Relaxed crystal structures

Tl2TeO3 (P21/c), relaxed in r2SCAN+rVV10:
{"group": "P2_1/c", "cell": {"a": 8.877, "b": 4.824, "c": 11.693, "beta": 109.48}, "sites": [["Tl", "4e", 0.0044, 0.2348, 0.3854], ["Tl", "4e", 0.3079, 0.2305, 0.1884], ["Te", "4e", 0.3339, 0.7494, 0.4291], ["O", "4e", 0.1142, 0.7006, 0.3424], ["O", "4e", 0.3312, 0.1384, 0.4265], ["O", "4e", 0.4078, 0.6956, 0.2976]]}
